Relaxed point defects in SrNiO2 (C2/c)

Each is one defect in a periodic cell, named by the atoms that it adds and removes. Nearby atoms may have rearranged, and its site needn't be the most stable one. Unless it was free, the lattice is the bulk crystal's, which may come from another functional.

One Sr vacancy (Ni12O24Sr11, charge -2), relaxed in r2SCAN:
47
Lattice="8.5861 4.1842 -0.3221 -0.9269 8.3684 4.9267 -0.9269 -8.3684 4.9267" pbc="T T T"
O 7.111 4.412 0.656
O 4.17 0.617 0.76
Sr 5.34 2.849 1.214
O 0.982 0.273 1.463
Ni 5.157 -0.07 2.219
Ni 8.099 3.991 2.165
Ni 2.483 4.255 2.374
O 3.702 -0.716 3.224
O 6.619 3.52 3.259
Sr -0.468 5.338 3.304
O 0.91 -4.655 3.388
Sr 2.09 1.266 3.41
O 1.115 3.528 3.383
Sr 5.17 5.61 3.377
Sr 5.098 -2.966 3.619
O 6.137 -0.723 3.618
O 6.258 7.945 3.698
Sr 7.657 1.152 3.758
O 3.547 3.602 3.759
O 3.341 -4.788 3.908
O 0.495 -0.634 4.01
Ni 4.745 -0.033 4.641
Ni 4.767 8.469 4.697
Ni 2.066 4.134 4.825
Ni 1.918 -4.055 4.865
Ni -0.916 8.159 4.886
Ni -0.929 0.084 4.953
O 3.326 0.697 5.625
O 6.207 4.96 5.597
Sr 4.659 2.941 5.827
O 0.573 4.72 5.756
Sr 7.386 7.233 5.882
O 0.521 -3.387 5.954
O 5.774 0.706 5.999
Sr 1.745 6.952 5.968
Sr 1.712 -1.173 6.059
O 5.692 9.005 6.24
O 2.987 -3.415 6.272
O 0.075 0.765 6.391
O 3.003 4.733 6.356
Ni 4.344 0.141 7.103
Ni 1.493 4.182 7.31
Ni -1.374 0.058 7.355
O 5.783 3.508 7.957
O 2.891 -0.471 8.127
Sr 1.116 1.375 8.594
O -0.349 -0.688 8.747

One Ni vacancy (Ni11O24Sr12, charge -2), loosely relaxed in r2SCAN:
47
Lattice="8.5861 4.1842 -0.3221 -0.9269 8.3684 4.9267 -0.9269 -8.3684 4.9267" pbc="T T T"
Sr 5.495 2.903 1.037
O 6.82 5.019 1.038
O 0.983 0.698 1.647
Ni 5.251 -0.03 2.225
Ni 8.065 4.184 2.167
Ni 2.356 4.16 2.382
O 3.798 -0.626 3.214
O 6.633 3.441 3.221
O 3.877 7.775 3.227
O 0.935 -4.81 3.346
Sr 5.213 5.504 3.252
Sr 7.864 1.248 3.415
O 0.911 3.568 3.418
Sr 5.197 -3.007 3.512
O 6.254 -0.68 3.685
Sr 2.067 1.268 3.727
Sr -0.679 5.593 3.655
O 6.31 7.796 3.694
O 3.384 3.617 3.819
O 3.385 -4.781 3.856
O 0.51 -0.708 3.955
Ni 4.794 -0.032 4.677
Ni 4.834 8.385 4.694
Ni 1.901 -4.196 4.835
Ni -0.925 0.004 4.926
Ni 1.94 4.225 4.852
O 6.226 4.899 5.573
O 3.35 0.575 5.711
O 3.35 8.972 5.674
O 0.425 -3.607 5.835
Sr 4.668 2.924 5.802
O 0.48 4.873 5.845
Sr 7.411 -1.403 5.874
Sr 1.539 7.201 6.018
O 5.823 0.624 6.111
Sr -1.128 2.943 6.115
O 5.8 9 6.182
O 2.858 -3.585 6.301
Sr 1.522 -1.317 6.273
O 0.103 0.749 6.309
O 2.937 4.818 6.315
Ni 4.379 0.031 7.147
Ni 1.485 4.221 7.304
Ni -1.331 0.009 7.362
O 5.751 3.494 7.884
O -0.087 -0.828 8.492
Sr 1.239 1.288 8.494

One interstitial O atom (Ni12O25Sr12, charge -2), relaxed in r2SCAN:
49
Lattice="8.5861 4.1842 -0.3221 -0.9269 8.3684 4.9267 -0.9269 -8.3684 4.9267" pbc="T T T"
O 7.265 4.853 0.539
O 4.26 0.838 0.82
Sr 5.531 3.055 0.994
O 1.143 0.62 1.31
Ni 5.306 0.172 2.246
Ni -0.333 0.077 2.351
Ni 2.385 4.251 2.395
O 6.79 3.699 3.04
Sr 5.151 -2.846 3.202
O 3.883 -0.622 3.218
O 3.766 7.874 3.238
O 0.926 3.501 3.283
Sr 2.345 1.27 3.378
O 0.806 -4.85 3.525
Sr -0.625 -2.778 3.616
O 6.353 -0.534 3.661
Sr 4.96 5.573 3.715
O 6.219 7.792 3.736
O 0.673 -0.538 3.825
O 3.366 3.552 3.842
Sr -0.703 5.376 3.771
O 3.318 -4.762 3.885
Ni 4.872 -0.018 4.687
Ni 4.787 8.562 4.693
Ni 1.833 3.998 4.84
Ni 1.895 -4.121 4.898
Ni -0.798 0.01 4.853
O 6.325 4.526 5.544
O 3.399 0.605 5.643
O 0.351 4.567 5.845
O 0.464 -3.429 5.875
Sr 4.567 2.817 5.945
O 4.543 6.515 5.926
Sr 2.108 6.943 5.87
Sr -1.051 -5.446 6.013
Sr 1.765 -1.221 6.032
Sr 7.033 6.977 6.05
O 5.82 9.217 6.143
O 5.836 0.56 6.184
O 2.917 -3.479 6.349
O 2.765 4.497 6.347
O 0.12 0.607 6.393
Ni 4.343 0.005 7.164
Ni -1.287 -0.169 7.341
Ni 1.326 4.06 7.352
O 5.813 3.457 8.026
Sr 1.166 1.321 8.602
O -0.289 -0.761 8.818
Ni -1.741 -0.047 9.765

One interstitial O atom (Ni12O25Sr12, charge -1, atomic moments summing to 0.9 μB), relaxed in r2SCAN:
49
Lattice="8.5861 4.1842 -0.3221 -0.9269 8.3684 4.9267 -0.9269 -8.3684 4.9267" pbc="T T T"
O 7.247 4.833 0.56
O 4.261 0.803 0.813
Sr 5.523 3.058 1.002
O 1.117 0.586 1.352
Ni 5.303 0.086 2.22
Ni -0.368 0.052 2.38
Ni 2.399 4.219 2.374
O 6.745 3.683 3.071
Sr 5.171 -2.869 3.226
O 3.872 -0.632 3.221
O 3.78 7.862 3.237
O 0.942 3.496 3.293
Sr 2.28 1.262 3.437
O 0.861 -4.815 3.459
Sr -0.626 -2.792 3.646
O 6.338 -0.558 3.668
Sr -0.663 5.392 3.718
Sr 4.943 5.555 3.691
O 6.228 7.795 3.731
O 3.388 3.528 3.82
O 3.356 -4.757 3.859
O 0.621 -0.558 3.864
Ni 4.86 -0.026 4.682
Ni 4.784 8.489 4.719
Ni 1.88 4.032 4.82
Ni 1.92 -4.125 4.869
Ni -0.845 0.017 4.878
O 6.278 4.601 5.578
O 3.393 0.584 5.651
O 0.413 4.644 5.824
O 0.472 -3.475 5.855
Sr 4.585 2.803 5.934
O 4.557 6.705 5.925
Sr 1.976 6.963 5.915
Sr -1.064 -5.479 6.048
Sr 7.164 7.009 5.994
Sr 1.729 -1.242 6.05
O 5.831 0.552 6.171
O 5.811 9.183 6.154
O 2.921 -3.489 6.334
O 2.842 4.559 6.304
O 0.101 0.624 6.392
Ni 4.346 0.003 7.163
Ni 1.392 4.099 7.319
Ni -1.311 -0.13 7.354
O 5.806 3.457 8.034
Sr 1.166 1.329 8.58
O -0.301 -0.738 8.816
Ni -1.757 -0.056 9.785

One interstitial Sr atom (Ni12O24Sr13, charge +2), relaxed in r2SCAN:
49
Lattice="8.5861 4.1842 -0.3221 -0.9269 8.3684 4.9267 -0.9269 -8.3684 4.9267" pbc="T T T"
O 7.173 4.739 0.582
O 4.143 0.612 0.903
Sr 5.331 2.879 1.144
O 1.011 0.611 1.395
O 6.613 0.708 1.359
Sr 6.029 5.992 2.154
Ni 5.19 -0.05 2.306
Ni -0.426 -0.005 2.416
Ni 2.417 4.26 2.416
O 6.639 3.734 3.106
O 3.772 -0.739 3.301
O 0.953 3.498 3.295
O 3.726 7.914 3.32
Sr 5.075 -2.999 3.401
Sr 7.804 1.414 3.443
O 0.887 -4.702 3.524
Sr 2.205 1.271 3.56
Sr -0.641 5.386 3.65
O 6.242 -0.696 3.699
O 6.138 7.835 3.834
O 3.341 -4.739 3.922
O 0.491 -0.534 3.935
O 3.366 3.514 3.854
Sr 4.185 5.724 4.507
Ni 7.608 4.329 4.593
Ni 4.785 -0.151 4.75
Ni 1.852 4.045 4.844
Ni 4.707 8.511 4.81
Ni 1.948 -4.023 4.919
O 6.128 4.852 5.643
O 3.354 0.604 5.704
Sr -0.772 -5.45 5.814
O 0.505 -3.381 5.915
Sr 4.642 2.752 5.912
O 0.429 4.691 5.854
Sr 7.306 7.147 6.001
Sr 1.597 -1.148 6.138
O 5.804 0.384 6.217
Sr 1.489 7.016 6.246
O 2.877 4.703 6.289
O 2.969 -3.384 6.412
O -0.002 0.734 6.403
Ni 7.183 4.165 7.049
Ni 4.256 0.137 7.258
Ni 1.417 4.159 7.361
O 5.766 3.452 8.024
Sr 1.122 1.33 8.637
O -0.376 -0.698 8.809
Ni -1.827 -0.083 9.788

One interstitial Ni atom (Ni13O24Sr12, charge +2), loosely relaxed in r2SCAN:
49
Lattice="8.5861 4.1842 -0.3221 -0.9269 8.3684 4.9267 -0.9269 -8.3684 4.9267" pbc="T T T"
O 4.248 0.537 0.813
O 7.055 4.879 0.771
Sr 5.568 2.802 0.892
Sr 2.281 -1.138 1.479
O 0.911 0.82 1.5
Ni 5.211 0.011 2.326
Ni 2.472 4.18 2.272
Ni -0.451 0.002 2.462
O 6.77 3.368 3.102
Sr 5.404 5.336 3.113
O 0.991 3.705 3.33
O 3.749 -0.521 3.367
O 3.74 7.514 3.382
Sr 7.86 9.764 3.42
Sr -0.629 -2.987 3.63
Sr 5 -2.8 3.569
Sr 2.108 1.39 3.712
O 6.25 7.706 3.747
O 0.626 -0.693 3.832
O 6.186 -0.523 3.821
O 3.437 3.654 3.783
Ni 7.602 -4.04 4.634
Ni 2.025 -4.246 4.693
Ni 1.982 4.348 4.736
Ni 4.731 0.07 4.832
Ni 3.38 6.28 4.765
Ni 4.777 8.212 4.788
Ni -0.847 -0.136 4.892
O 6.289 4.706 5.51
O 0.568 -3.656 5.704
O 0.509 4.858 5.777
Sr 7.384 -1.192 5.896
O 3.263 0.646 5.858
Sr 1.757 -1.382 5.959
Sr 4.561 2.962 5.985
Sr -1.103 2.8 6.103
O 3.018 5.041 6.145
O 3.005 -3.656 6.159
O 5.765 8.858 6.195
O 5.691 0.666 6.312
O 0.115 0.513 6.36
Ni 1.541 4.241 7.182
Ni 4.292 -0.046 7.269
Ni -1.377 0.007 7.387
O 0.141 3.526 8.138
O 5.718 3.682 8.089
Sr 1.275 1.228 8.462
O 2.564 3.543 8.596
O -0.458 -0.508 8.942

One interstitial Ni atom (Ni13O24Sr12, charge +1, atomic moments summing to 1 μB), relaxed in r2SCAN:
49
Lattice="8.5861 4.1842 -0.3221 -0.9269 8.3684 4.9267 -0.9269 -8.3684 4.9267" pbc="T T T"
O 7.049 4.887 0.771
Sr 5.571 2.793 0.892
Sr 2.286 -1.161 1.472
O 0.918 0.82 1.502
Ni 5.224 -0.001 2.304
Ni 2.458 4.193 2.293
Ni -0.451 0.004 2.461
O 6.766 3.372 3.098
Sr 5.398 5.353 3.125
O 0.969 3.679 3.33
O 3.777 7.532 3.341
O 3.754 -0.516 3.351
Sr 7.879 9.756 3.42
Sr 4.986 -2.809 3.546
Sr -0.63 -2.99 3.631
Sr 2.11 1.398 3.709
O 6.282 7.726 3.725
O 0.634 -0.695 3.829
O 6.196 -0.535 3.808
O 3.422 3.664 3.808
Ni 7.6 -4.038 4.636
Ni 2.014 -4.262 4.716
Ni 4.744 0.085 4.809
Ni 1.944 4.31 4.763
Ni 3.379 6.279 4.763
Ni 4.813 8.25 4.762
Ni -0.843 -0.139 4.891
O 6.289 4.701 5.507
O 0.56 -3.642 5.716
O 3.334 8.896 5.717
O 3.282 0.67 5.842
O 0.474 4.835 5.8
Sr 7.388 -1.186 5.894
Sr 1.77 -1.368 5.978
Sr 4.543 2.992 5.988
Sr -1.122 2.805 6.106
O 3.002 -3.66 6.175
O 2.98 5.028 6.184
O 5.786 8.881 6.195
O 5.715 0.695 6.285
O 0.117 0.512 6.361
Ni 1.516 4.211 7.198
Ni 4.313 -0.019 7.253
Ni -1.377 0.004 7.388
O 5.714 3.681 8.092
O 0.115 3.497 8.167
Sr 1.288 1.202 8.463
O 2.549 3.521 8.61
O -0.458 -0.508 8.946

O in place of one Sr atom (Ni12O25Sr11, charge -2), loosely relaxed in r2SCAN:
48
Lattice="8.5861 4.1842 -0.3221 -0.9269 8.3684 4.9267 -0.9269 -8.3684 4.9267" pbc="T T T"
O 7.139 4.484 0.635
O 4.144 0.635 0.792
Sr 5.428 2.823 1.102
O 1.012 0.289 1.43
Ni 8.12 4.034 2.13
Ni 5.133 -0.041 2.256
Ni 2.562 4.168 2.398
O 3.684 -0.72 3.232
O 6.636 3.531 3.184
O 3.686 7.766 3.296
O 0.951 -4.747 3.359
Sr 7.779 1.204 3.421
Sr 2.104 1.254 3.399
O 1.145 3.533 3.396
Sr -0.586 5.278 3.379
Sr 5.142 5.549 3.385
Sr 5.117 -2.909 3.609
O 6.103 -0.618 3.676
O 6.159 7.84 3.722
O 3.559 3.55 3.809
O 0.499 -0.64 3.984
Ni 7.638 4.236 4.603
Ni 4.665 -0.03 4.702
Ni 4.698 8.386 4.733
Ni 1.989 -4.161 4.819
Ni 2.073 4.132 4.838
Ni -0.911 8.162 4.873
O 6.182 4.897 5.582
O 3.196 0.669 5.672
O 0.562 4.708 5.767
Sr 7.398 7.155 5.828
Sr 4.61 2.891 5.897
Sr 1.768 6.946 5.93
O -0.74 -3.513 6.033
O 0.726 -3.391 5.96
Sr 1.657 -1.157 6.095
O 5.554 0.652 6.15
O 3.036 -3.517 6.246
O 5.687 8.953 6.214
O 0.041 0.728 6.383
O 3.01 4.757 6.355
Ni 7.181 4.201 7.023
Ni 4.183 0.071 7.175
Ni 1.517 4.152 7.286
O 5.755 3.496 7.977
Sr 1.084 1.319 8.608
O -0.374 -0.736 8.727
O 2.471 3.529 8.771

O in place of one Sr atom (Ni12O25Sr11, charge -4), relaxed in r2SCAN:
48
Lattice="8.5861 4.1842 -0.3221 -0.9269 8.3684 4.9267 -0.9269 -8.3684 4.9267" pbc="T T T"
O 7.074 4.798 0.575
O 4.036 0.511 0.842
Sr 5.497 2.779 1.136
O 0.958 0.801 1.299
Sr 2.313 -1.234 1.418
Ni 8.127 4.196 1.991
Ni 2.721 4.464 2.087
Ni 5.09 -0.097 2.295
O 6.704 3.576 3.04
Sr 5.573 5.784 3.048
O 1.276 4.081 3.085
O 3.615 -0.64 3.382
O -0.618 2.262 3.545
Sr 4.884 -2.93 3.562
O 3.685 3.995 3.627
Sr -0.646 5.522 3.562
O 0.618 -0.569 3.71
Sr 1.706 1.659 3.663
O 6.074 8.208 3.712
O 6.064 -0.718 3.751
Ni 2.068 -4.214 4.559
Ni 2.17 4.507 4.639
Ni 4.694 0.08 4.712
Ni 4.583 8.402 4.694
Ni -0.845 -0.041 4.801
O 6.319 4.903 5.461
O 0.72 -3.502 5.58
O 3.264 0.916 5.604
Sr 4.71 3.088 5.645
O 0.611 4.827 5.641
Sr 1.844 -1.23 5.664
Sr 7.433 7.179 5.651
O 3.226 -3.408 5.869
Sr -1.084 -5.253 6.046
O 5.733 0.804 6.111
O 3.03 4.9 6.242
O 5.564 8.843 6.179
O 0.161 0.569 6.289
Ni 4.221 0.317 7.115
Ni 1.579 4.073 7.089
Ni -1.345 0.048 7.272
O 5.735 3.668 7.904
O 2.811 -0.531 7.994
O 0.137 3.44 8.078
Sr 1.18 1.211 8.483
O 2.562 3.372 8.547
O -0.441 -0.616 8.808
Ni 6.686 4.265 9.402

O in place of one Sr atom (Ni12O25Sr11, charge -3, atomic moments summing to 1 μB), loosely relaxed in r2SCAN:
48
Lattice="8.5861 4.1842 -0.3221 -0.9269 8.3684 4.9267 -0.9269 -8.3684 4.9267" pbc="T T T"
O 7.161 4.468 0.62
O 4.166 0.649 0.803
Sr 5.424 2.843 1.14
O 1.028 0.24 1.45
Ni 8.118 4.017 2.138
Ni 5.161 -0.059 2.247
Ni 2.513 4.055 2.353
O 3.708 -0.799 3.167
O 6.61 3.589 3.179
Sr -0.468 5.262 3.186
O 0.984 -4.702 3.327
O 3.685 7.739 3.327
O 1.12 3.413 3.391
Sr 5.056 5.533 3.448
Sr 5.145 -2.991 3.53
Sr 2.12 1.154 3.466
O 6.127 -0.719 3.651
O 6.172 7.841 3.733
Sr 7.681 1.178 3.795
O 3.572 3.435 3.773
O 0.482 -0.641 3.992
Ni 7.632 4.29 4.613
Ni 4.661 -0.193 4.675
Ni 4.721 8.409 4.747
Ni 1.988 -4.169 4.823
Ni 2.105 4.052 4.798
Ni -0.882 8.155 4.877
O 6.176 4.997 5.617
O 3.191 0.449 5.665
O 0.635 4.709 5.724
O 7.39 2.523 5.818
Sr 4.808 2.778 5.8
Sr 7.421 7.251 5.825
O 0.573 -3.714 5.89
Sr 1.812 6.927 5.888
O 5.606 0.418 6.108
Sr 1.418 -1.34 6.208
O 5.698 8.992 6.246
O 2.992 -3.532 6.282
O 3.083 4.675 6.283
O 0.054 0.821 6.392
Ni 4.199 -0.048 7.165
Ni -1.38 0.027 7.347
Ni 1.567 4.148 7.257
O 5.786 3.472 7.99
Sr 1.16 1.358 8.572
O -0.321 -0.698 8.75
O 2.514 3.535 8.764

O in place of one Ni atom (Ni11O25Sr12, charge -2), loosely relaxed in r2SCAN:
48
Lattice="8.5861 4.1842 -0.3221 -0.9269 8.3684 4.9267 -0.9269 -8.3684 4.9267" pbc="T T T"
Sr 5.667 2.809 0.929
O 8.269 2.699 1.025
O 6.83 5.134 1.109
O 0.933 0.918 1.711
Ni 8.088 4.183 2.07
Ni 5.185 -0.056 2.255
Ni 2.39 4.189 2.313
O 6.677 3.428 3.17
Sr 5.203 5.487 3.186
O 3.859 7.702 3.181
O 3.726 -0.558 3.294
O 0.926 3.719 3.393
Sr -0.584 -2.94 3.485
Sr 5.126 -2.914 3.546
Sr 7.754 9.992 3.588
O 6.202 -0.578 3.747
O 6.298 7.783 3.665
Sr 2.071 1.387 3.788
O 3.409 3.674 3.773
O 0.564 -0.681 3.88
Ni 4.752 0.079 4.732
Ni 4.784 8.26 4.684
Ni 1.968 -4.253 4.761
Ni -0.876 0.016 4.818
Ni 1.982 4.314 4.812
O 6.283 4.913 5.433
O 0.493 -3.618 5.713
O 3.308 8.885 5.661
O 3.306 0.679 5.768
Sr 4.643 3.016 5.814
O 0.544 4.818 5.844
Sr 7.345 -1.172 5.948
Sr -1.061 2.917 6.011
Sr 1.346 7.236 6.136
O 2.922 -3.641 6.214
Sr 1.53 -1.342 6.213
O 0.153 0.75 6.188
O 5.765 0.765 6.178
O 5.734 8.774 6.176
O 2.97 4.893 6.301
Ni -1.306 0.036 7.239
Ni 4.349 0.079 7.171
Ni 1.556 4.17 7.264
O 5.756 3.702 7.806
O 0.08 3.473 8.201
O -0.107 -0.794 8.4
Sr 1.293 1.237 8.448
O 2.544 3.516 8.728

O in place of one Ni atom (Ni11O25Sr12, charge -4), loosely relaxed in r2SCAN:
48
Lattice="8.5861 4.1842 -0.3221 -0.9269 8.3684 4.9267 -0.9269 -8.3684 4.9267" pbc="T T T"
Sr 5.922 2.834 0.823
O 8.288 2.443 0.904
O 6.803 5.227 1.039
O 1.026 0.995 1.622
Ni 8.108 4.385 2.138
Ni 5.127 -0.107 2.282
Ni 2.427 4.251 2.271
Sr 5.274 5.501 3.104
O 6.692 3.496 3.167
O 3.82 7.746 3.176
O 0.996 -4.881 3.285
O 3.68 -0.624 3.339
O 0.983 3.728 3.343
Sr -0.575 -2.844 3.415
Sr 5.108 -2.92 3.56
Sr 7.771 9.935 3.597
Sr 2.1 1.408 3.692
O 3.479 3.694 3.702
O 6.259 7.791 3.686
O 6.181 -0.598 3.757
O 0.593 -0.594 3.914
Ni 1.975 -4.208 4.749
Ni 4.731 0.054 4.744
Ni 4.732 8.238 4.706
Ni 2.047 4.26 4.783
Ni -0.88 0.038 4.885
O 6.258 4.925 5.506
O 0.502 -3.545 5.692
Sr 4.708 2.999 5.745
O 3.253 8.82 5.697
O 3.296 0.701 5.756
O 0.614 4.688 5.804
Sr 7.38 -1.185 5.905
Sr -1.095 2.917 6.053
O 2.937 -3.549 6.167
Sr 1.543 -1.277 6.176
O 5.757 0.738 6.178
Sr 1.168 7.195 6.164
O 5.661 8.71 6.223
O 0.113 0.746 6.321
O 3.017 4.787 6.304
Ni 4.323 0.106 7.179
Ni -1.355 0.044 7.339
Ni 1.583 4.099 7.257
O 5.674 3.626 7.841
O -0.154 -0.799 8.507
Sr 1.193 1.231 8.59
O 2.539 3.49 8.757

O in place of one Ni atom (Ni11O25Sr12, charge -3, atomic moments summing to 0.9 μB), loosely relaxed in r2SCAN:
48
Lattice="8.5861 4.1842 -0.3221 -0.9269 8.3684 4.9267 -0.9269 -8.3684 4.9267" pbc="T T T"
Sr 5.747 2.811 0.897
O 8.262 2.621 0.961
O 6.794 5.202 1.092
O 0.974 0.966 1.675
Ni 8.1 4.232 2.052
Ni 5.168 -0.072 2.259
Ni 2.395 4.203 2.304
O 6.685 3.457 3.158
Sr 5.216 5.49 3.16
O 3.848 7.71 3.174
O 3.709 -0.571 3.302
Sr -0.565 -2.905 3.44
O 0.938 3.71 3.388
Sr 5.125 -2.907 3.56
Sr 7.741 9.99 3.625
O 6.195 -0.578 3.747
O 6.291 7.773 3.665
Sr 2.082 1.391 3.765
O 3.428 3.676 3.751
O 0.588 -0.654 3.899
Ni 4.743 0.075 4.732
Ni 4.772 8.246 4.687
Ni 1.97 -4.246 4.764
Ni -0.874 0.02 4.838
Ni 2.003 4.288 4.811
O 6.28 4.914 5.458
O 0.495 -3.595 5.707
O 3.294 8.864 5.665
O 3.3 0.686 5.766
Sr 4.676 3.009 5.779
O 0.571 4.777 5.84
Sr 7.354 -1.16 5.923
Sr -1.063 2.912 6.021
Sr 1.279 7.225 6.147
O 2.921 -3.622 6.208
Sr 1.521 -1.331 6.215
O 0.143 0.744 6.234
O 5.762 0.761 6.175
O 5.716 8.743 6.187
O 2.992 4.844 6.307
Ni 4.344 0.087 7.169
Ni -1.322 0.054 7.284
Ni 1.569 4.143 7.267
O 5.722 3.683 7.822
O 0.08 3.473 8.207
O -0.124 -0.796 8.447
Sr 1.265 1.232 8.493
O 2.545 3.507 8.745

Sr in place of one O atom (Ni12O23Sr13, charge +2), loosely relaxed in r2SCAN:
48
Lattice="8.5861 4.1842 -0.3221 -0.9269 8.3684 4.9267 -0.9269 -8.3684 4.9267" pbc="T T T"
Ni 8.478 4.17 -0.22
O 4.179 0.653 0.711
O 7.074 4.787 0.742
Sr 5.52 2.864 1.059
Ni 8.119 4.109 2.095
Ni 5.161 0.057 2.269
Ni 2.353 4.028 2.369
O 6.624 3.443 3.222
O 3.683 -0.467 3.285
O 3.83 7.581 3.253
Sr 5.096 -2.838 3.43
Sr 7.893 1.174 3.353
O 0.872 3.542 3.414
Sr 5.026 5.392 3.497
Sr 7.843 9.788 3.485
O 6.276 7.719 3.71
O 6.114 -0.531 3.788
O 3.332 3.514 3.845
O 0.543 -0.768 3.856
Sr 1.927 1.274 3.979
Ni 4.766 8.29 4.724
Ni 2.022 -4.2 4.78
Ni 4.679 0.093 4.764
Ni 1.915 4.188 4.832
Ni -0.874 -0.073 4.882
Sr 1.041 -6.628 5.262
O 6.326 4.835 5.587
O 0.444 -3.915 5.766
Sr 4.722 2.978 5.826
O 3.244 0.643 5.866
O 0.48 4.822 5.855
Sr 1.664 -1.49 6.036
Sr -1.125 2.884 6.118
Sr 1.723 6.995 6.104
Sr 6.93 -1.232 6.247
O 5.69 0.752 6.24
O 2.956 4.834 6.248
O 5.728 8.912 6.184
O 2.891 -3.662 6.326
O 0.192 0.602 6.271
Ni 4.322 -0.036 7.226
Ni 1.536 4.201 7.271
Ni -1.276 0.105 7.407
Sr 1.863 1.368 7.796
O 5.805 3.68 7.981
O 0.144 3.408 8.26
O 2.579 3.645 8.725
O -0.35 -0.395 8.994

Sr in place of one O atom (Ni12O23Sr13, charge +1, atomic moments summing to 1.2 μB), loosely relaxed in r2SCAN:
48
Lattice="8.5861 4.1842 -0.3221 -0.9269 8.3684 4.9267 -0.9269 -8.3684 4.9267" pbc="T T T"
Ni 8.485 4.158 -0.214
O 4.191 0.681 0.695
O 7.066 4.863 0.796
Sr 5.567 2.91 1.097
Ni 5.164 0.063 2.248
Ni 2.332 4.023 2.371
Ni -0.373 -0.041 2.46
O 3.683 -0.47 3.248
O 3.828 7.592 3.258
Sr 5.179 -2.889 3.388
Sr 7.882 1.189 3.364
O 6.482 3.302 3.411
O 0.861 3.539 3.43
Sr 5.067 5.396 3.465
Sr 7.828 9.794 3.478
O 6.278 7.721 3.704
O 6.114 -0.547 3.758
O 3.316 3.52 3.832
O 0.518 -0.79 3.949
Sr 1.908 1.252 3.975
Ni 4.673 0.056 4.739
Ni 4.773 8.309 4.716
Ni 2.012 -4.193 4.793
Ni 1.916 4.184 4.835
Ni -0.921 -0.073 4.922
Sr 1.024 -6.653 5.22
O 6.295 4.912 5.615
Sr 4.815 2.948 5.692
O 0.426 -3.911 5.769
O 3.239 0.606 5.848
O 0.491 4.838 5.86
Sr 1.592 -1.484 6.113
Sr -1.114 2.907 6.116
Sr 1.738 7.001 6.067
Sr 6.946 -1.253 6.244
O 5.686 0.716 6.214
O 2.97 4.821 6.239
O 5.739 8.935 6.174
O 2.869 -3.654 6.341
O 0.18 0.665 6.278
Ni 4.321 -0.05 7.212
Ni 1.549 4.224 7.278
Ni -1.295 0.118 7.411
Sr 1.902 1.411 7.778
O 5.782 3.578 7.909
O 0.152 3.424 8.258
O 2.579 3.678 8.748
O -0.319 -0.419 8.939

Ni in place of one O atom (Ni13O23Sr12, charge +2), relaxed in r2SCAN:
48
Lattice="8.5861 4.1842 -0.3221 -0.9269 8.3684 4.9267 -0.9269 -8.3684 4.9267" pbc="T T T"
O 7.291 4.873 0.615
O 4.114 0.709 0.842
Sr 5.633 2.905 0.872
Ni 2.621 1.761 1.151
O 3.814 4.583 1.375
Ni -0.424 -0.062 2.341
Ni 5.104 0.068 2.335
Ni 2.333 3.959 2.349
O 6.692 3.554 3.026
O 0.959 -4.883 3.295
Sr 7.884 1.203 3.319
O 3.745 7.581 3.312
Sr 5.025 -2.827 3.447
O 3.658 -0.541 3.355
O 0.848 3.563 3.412
Sr 4.964 5.364 3.502
Sr 7.818 9.702 3.463
O 0.533 -0.759 3.805
O 6.099 -0.529 3.794
O 6.157 7.72 3.812
O 3.291 3.498 3.878
Sr 1.921 1.283 3.976
Ni 7.665 4.096 4.493
Ni 1.919 -4.382 4.804
Ni 4.659 0.043 4.825
Ni 1.871 4.219 4.832
Ni 4.675 8.277 4.786
Ni -0.78 -8.204 4.867
O 6.238 4.711 5.54
O 0.461 -3.747 5.792
Sr 7.375 7.032 5.833
O 3.214 0.609 5.901
O 0.421 4.831 5.85
Sr 1.699 -1.484 6.018
Sr 7.225 -1.192 5.951
Sr 4.515 2.911 6.006
Sr 1.629 7.046 6.119
O 0.101 0.534 6.234
O 5.656 8.927 6.221
O 5.663 0.663 6.295
O 2.893 4.867 6.265
Ni -1.338 -0.027 7.332
Ni 4.249 -0.05 7.288
Ni 1.457 4.192 7.268
O 5.812 3.64 8.071
Sr 1.396 1.241 8.184
O 2.491 3.545 8.683
O -0.314 -0.563 8.817

Ni in place of one O atom (Ni13O23Sr12, charge -2, atomic moments summing to 2.1 μB), loosely relaxed in r2SCAN:
48
Lattice="8.5861 4.1842 -0.3221 -0.9269 8.3684 4.9267 -0.9269 -8.3684 4.9267" pbc="T T T"
O 7.225 4.853 0.622
O 3.94 0.872 0.993
Sr 5.506 2.91 1.049
Ni 2.035 1.128 1.104
O 6.604 0.67 1.348
Ni 5.107 0.061 2.322
Ni -0.328 -0.029 2.363
Ni 2.35 4.129 2.361
O 6.54 3.45 3.226
O 3.741 7.637 3.247
O 0.932 -4.787 3.324
O 3.701 -0.682 3.34
Sr 5.139 -2.95 3.434
Sr 7.835 1.293 3.389
O 0.888 3.588 3.398
Sr 7.797 9.689 3.436
Sr 5.046 5.463 3.451
O 6.311 7.65 3.676
O 6.168 -0.621 3.75
Sr 2.017 1.273 3.818
O 3.351 3.535 3.821
O 0.518 -0.702 3.938
Ni 7.641 4.175 4.549
Ni 1.897 -4.217 4.824
Ni 4.713 -0.047 4.776
Ni 1.917 4.156 4.83
Ni 4.708 8.33 4.774
O 6.199 4.857 5.579
O 0.424 -3.607 5.82
O 3.274 0.598 5.813
Sr 4.677 2.871 5.812
O 0.467 4.789 5.832
Sr 7.31 -1.278 5.941
Sr 7.319 7.103 5.857
Sr 1.801 6.95 5.977
Sr 1.628 -1.367 6.093
O 5.735 0.629 6.213
O 2.888 -3.602 6.297
O 0.087 0.671 6.295
O 2.961 4.726 6.283
Ni 4.296 -0.04 7.241
Ni -1.358 -0.009 7.335
Ni 1.474 4.175 7.288
O 5.745 3.496 7.93
Sr 1.327 1.289 8.358
O -0.314 -0.659 8.749
O 2.459 3.584 8.765
Ni -1.694 0.089 9.836
